Relaxed structures: Fm-3m LiI(100) on F-43m ThNiSn(100)

5 cells of LiI(100) on 4 of ThNiSn(100), with [031] along [01-1]; the film is strained by −2.0% and −2.0% in the plane and +1.6% along its normal. The learned potential PET-MAD placed the film on the substrate, for up to three pairs of terminations. DFT then relaxed up to 6 Å on each side of the interface, with the rest of the substrate held and the rest of the film rigid, and the same atoms of each slab alone.

The interface (35 I, 35 Li, 28 Ni, 28 Sn and 28 Th atoms), relaxed in r2SCAN+rVV10:
154
Lattice="0 9.2521 0 -9.2521 0 0 0 0 56" pbc="T T F"
Ni -2.309 4.624 6.791
Ni -6.935 9.25 6.791
Th -4.586 0.003 7.937
Th -0.038 0.004 7.935
Sn -6.937 2.324 7.853
Sn -2.312 2.309 7.859
Th -9.212 4.629 7.937
Th -4.664 4.63 7.935
Sn -6.938 6.935 7.859
Sn -2.311 6.95 7.853
Ni -9.251 2.319 9.527
Ni -4.625 2.318 9.529
Ni -9.251 6.944 9.529
Ni -4.625 6.945 9.527
Sn -0.004 -0.001 11.175
Th -6.939 2.312 11.153
Th -2.314 2.312 11.153
Sn -9.247 4.624 11.175
Sn -4.63 4.625 11.175
Th -6.94 6.937 11.153
Th -2.313 6.938 11.153
Sn -4.621 9.25 11.175
Ni -6.939 0 12.786
Ni -2.313 0 12.786
Ni -6.939 4.626 12.786
Ni -2.313 4.626 12.786
Th -4.626 0 14.422
Th 0 0 14.422
Sn -6.939 2.313 14.422
Sn -2.313 2.313 14.422
Th -4.626 4.626 14.422
Th 0 4.626 14.422
Sn -6.939 6.939 14.422
Sn -2.313 6.939 14.422
Ni -4.626 2.313 16.057
Ni 0 2.313 16.057
Ni -4.626 6.939 16.057
Ni 0 6.939 16.057
Sn -4.626 0 17.693
Sn 0 0 17.693
Th -6.939 2.313 17.693
Th -2.313 2.313 17.693
Sn -4.626 4.626 17.693
Sn 0 4.626 17.693
Th -6.939 6.939 17.693
Th -2.313 6.939 17.693
Ni -6.939 0 19.328
Ni -2.313 0 19.328
Ni -6.939 4.626 19.328
Ni -2.313 4.626 19.328
Th -4.626 0 20.964
Th 0 0 20.964
Sn -6.939 2.313 20.964
Sn -2.313 2.313 20.964
Th -4.626 4.626 20.964
Th 0 4.626 20.964
Sn -6.939 6.939 20.964
Sn -2.313 6.939 20.964
Ni -4.626 2.313 22.599
Ni 0 2.313 22.599
Ni -4.626 6.939 22.599
Ni 0 6.939 22.599
Sn -4.626 0.009 24.237
Th -6.946 2.314 24.2
Th -2.305 2.317 24.234
Th -6.934 6.934 24.2
Th -2.323 6.933 24.233
Sn -0.003 9.241 24.237
Sn -4.629 4.619 24.258
Sn 0.001 4.631 24.259
Ni -6.942 4.623 25.825
Ni -6.943 9.25 25.817
Ni -2.315 4.624 25.889
Ni -2.315 9.25 25.878
Sn -6.891 2.325 27.431
Sn -6.995 6.916 27.429
Th -4.646 0.009 27.47
Sn -2.292 2.315 27.508
Th -4.635 4.567 27.526
Th -9.251 4.677 27.53
Sn -2.342 6.933 27.508
Th -9.24 9.236 27.469
Ni -9.145 2.265 28.7
Ni -4.744 6.992 28.699
Li -1.852 2.611 30.377
Li -2.788 6.704 30.382
I -4.301 3.854 30.979
I -0.343 5.484 30.986
I -8.056 1.778 31.118
I -5.856 7.568 31.104
I -2.325 0.035 31.237
Li -6.936 4.716 31.256
Li -5.203 1.117 31.391
Li -8.726 8.236 31.412
Li -2.333 0.035 34.12
Li -7.999 1.885 34.148
I -6.953 4.664 34.15
I -5.145 1.026 34.209
I -1.442 2.81 34.23
Li -4.139 3.806 34.238
Li -0.52 5.513 34.22
I -3.22 6.512 34.227
Li -5.914 7.444 34.151
I -8.768 8.301 34.217
I -2.33 0.036 37.228
Li -5.105 0.961 37.228
I -7.881 1.887 37.228
Li -1.404 2.812 37.228
I -4.18 3.737 37.228
Li -6.956 4.662 37.228
I -0.479 5.588 37.228
Li -3.255 6.513 37.228
I -6.031 7.438 37.228
Li -8.806 8.363 37.228
Li -2.33 0.036 40.261
I -5.105 0.961 40.261
Li -7.881 1.887 40.261
I -1.404 2.812 40.261
Li -4.18 3.737 40.261
I -6.956 4.662 40.261
Li -0.479 5.588 40.261
I -3.255 6.513 40.261
Li -6.031 7.438 40.261
I -8.806 8.363 40.261
I -2.33 0.036 43.294
Li -5.105 0.961 43.294
I -7.881 1.887 43.294
Li -1.404 2.812 43.294
I -4.18 3.737 43.294
Li -6.956 4.662 43.294
I -0.479 5.588 43.294
Li -3.255 6.513 43.294
I -6.031 7.438 43.294
Li -8.806 8.363 43.294
I -5.111 0.959 46.245
I -1.41 2.81 46.245
I -6.961 4.66 46.245
I -3.26 6.511 46.245
I -8.811 8.361 46.245
Li -2.329 0.04 46.414
Li -7.881 1.89 46.414
Li -4.18 3.74 46.414
Li -0.479 5.591 46.414
Li -6.03 7.441 46.414
Li -5.095 0.964 49.057
Li -1.394 2.814 49.057
Li -6.945 4.665 49.057
Li -3.244 6.515 49.057
Li -8.796 8.365 49.057
I -2.319 0.035 49.352
I -7.87 1.885 49.352
I -4.169 3.736 49.352
I -0.468 5.586 49.352
I -6.019 7.437 49.352

The slab of F-43m ThNiSn(100) alone (28 Ni, 28 Sn and 28 Th atoms), relaxed in r2SCAN+rVV10:
84
Lattice="0 9.2521 0 -9.2521 0 0 0 0 35.84" pbc="T T F"
Ni -2.309 4.624 7.028
Ni -6.935 9.25 7.028
Sn -6.937 2.324 8.09
Sn -2.312 2.309 8.095
Sn -6.938 6.935 8.095
Sn -2.311 6.95 8.09
Th -4.586 0.003 8.173
Th -0.038 0.004 8.172
Th -9.212 4.629 8.173
Th -4.664 4.63 8.172
Ni -9.251 2.319 9.764
Ni -4.625 2.318 9.766
Ni -9.251 6.944 9.766
Ni -4.625 6.945 9.764
Sn -0.004 -0.001 11.412
Th -6.939 2.312 11.39
Th -2.314 2.312 11.39
Sn -9.247 4.624 11.412
Sn -4.63 4.625 11.412
Th -6.94 6.937 11.39
Th -2.313 6.938 11.39
Sn -4.621 9.25 11.412
Ni -6.939 0 13.023
Ni -2.313 0 13.023
Ni -6.939 4.626 13.023
Ni -2.313 4.626 13.023
Th -4.626 0 14.658
Th 0 0 14.658
Sn -6.939 2.313 14.658
Sn -2.313 2.313 14.658
Th -4.626 4.626 14.658
Th 0 4.626 14.658
Sn -6.939 6.939 14.658
Sn -2.313 6.939 14.658
Ni -4.626 2.313 16.294
Ni 0 2.313 16.294
Ni -4.626 6.939 16.294
Ni 0 6.939 16.294
Sn -4.626 0 17.93
Sn 0 0 17.93
Th -6.939 2.313 17.93
Th -2.313 2.313 17.93
Sn -4.626 4.626 17.93
Sn 0 4.626 17.93
Th -6.939 6.939 17.93
Th -2.313 6.939 17.93
Ni -6.939 0 19.565
Ni -2.313 0 19.565
Ni -6.939 4.626 19.565
Ni -2.313 4.626 19.565
Th -4.626 0 21.201
Th 0 0 21.201
Sn -6.939 2.313 21.201
Sn -2.313 2.313 21.201
Th -4.626 4.626 21.201
Th 0 4.626 21.201
Sn -6.939 6.939 21.201
Sn -2.313 6.939 21.201
Ni -4.626 2.313 22.836
Ni 0 2.313 22.836
Ni -4.626 6.939 22.836
Ni 0 6.939 22.836
Sn -4.627 0.005 24.47
Th -6.947 2.312 24.463
Th -2.307 2.312 24.463
Sn -4.627 4.619 24.471
Sn -0.001 4.631 24.47
Th -6.932 6.938 24.463
Th -2.321 6.938 24.463
Sn -0.001 9.245 24.471
Ni -6.942 4.624 26.07
Ni -2.313 4.624 26.07
Ni -6.939 9.25 26.07
Ni -2.316 9.25 26.07
Th -4.628 0.041 27.703
Sn -6.904 2.311 27.735
Sn -2.352 2.311 27.735
Th -4.628 4.582 27.705
Th -0.002 4.667 27.703
Sn -6.978 6.937 27.735
Sn -2.278 6.937 27.735
Th -0.002 9.208 27.704
Ni -0.002 2.305 28.668
Ni -4.628 6.931 28.668

The strained slab of Fm-3m LiI(100) alone (35 I and 35 Li atoms), relaxed in r2SCAN+rVV10:
70
Lattice="0 9.2521 0 -9.2521 0 0 0 0 32" pbc="T T F"
I -2.331 0.033 6.894
I -7.883 1.882 6.897
I -4.187 3.728 6.893
I -0.485 5.579 6.901
I -6.035 7.433 6.896
Li -5.103 0.984 7.212
Li -1.396 2.815 7.206
Li -6.957 4.668 7.206
Li -3.266 6.516 7.211
Li -8.815 8.36 7.212
Li -2.333 0.039 9.822
Li -7.893 1.895 9.821
Li -4.19 3.735 9.834
Li -0.469 5.593 9.837
Li -6.025 7.437 9.824
I -5.111 0.953 10.014
I -1.415 2.808 10.014
I -6.96 4.656 10.016
I -3.262 6.509 10.013
I -8.812 8.359 10.014
I -2.34 0.032 12.983
Li -5.115 0.957 12.983
I -7.891 1.883 12.983
Li -1.414 2.808 12.983
I -4.19 3.733 12.983
Li -6.966 4.658 12.983
I -0.489 5.583 12.983
Li -3.265 6.509 12.983
I -6.04 7.434 12.983
Li -8.816 8.359 12.983
Li -2.34 0.032 16.016
I -5.115 0.957 16.016
Li -7.891 1.883 16.016
I -1.414 2.808 16.016
Li -4.19 3.733 16.016
I -6.966 4.658 16.016
Li -0.489 5.583 16.016
I -3.265 6.509 16.016
Li -6.04 7.434 16.016
I -8.816 8.359 16.016
I -2.34 0.032 19.049
Li -5.115 0.957 19.049
I -7.891 1.883 19.049
Li -1.414 2.808 19.049
I -4.19 3.733 19.049
Li -6.966 4.658 19.049
I -0.489 5.583 19.049
Li -3.265 6.509 19.049
I -6.04 7.434 19.049
Li -8.816 8.359 19.049
I -5.12 0.955 22
I -1.419 2.806 22
I -6.971 4.656 22
I -3.27 6.507 22
I -8.821 8.357 22
Li -2.339 0.036 22.169
Li -7.89 1.886 22.169
Li -4.19 3.736 22.169
Li -0.489 5.587 22.169
Li -6.04 7.437 22.169
Li -5.105 0.96 24.812
Li -1.404 2.81 24.812
Li -6.955 4.66 24.812
Li -3.254 6.511 24.812
Li -8.806 8.361 24.812
I -2.328 0.031 25.107
I -7.88 1.881 25.107
I -4.179 3.732 25.107
I -0.478 5.582 25.107
I -6.029 7.433 25.107
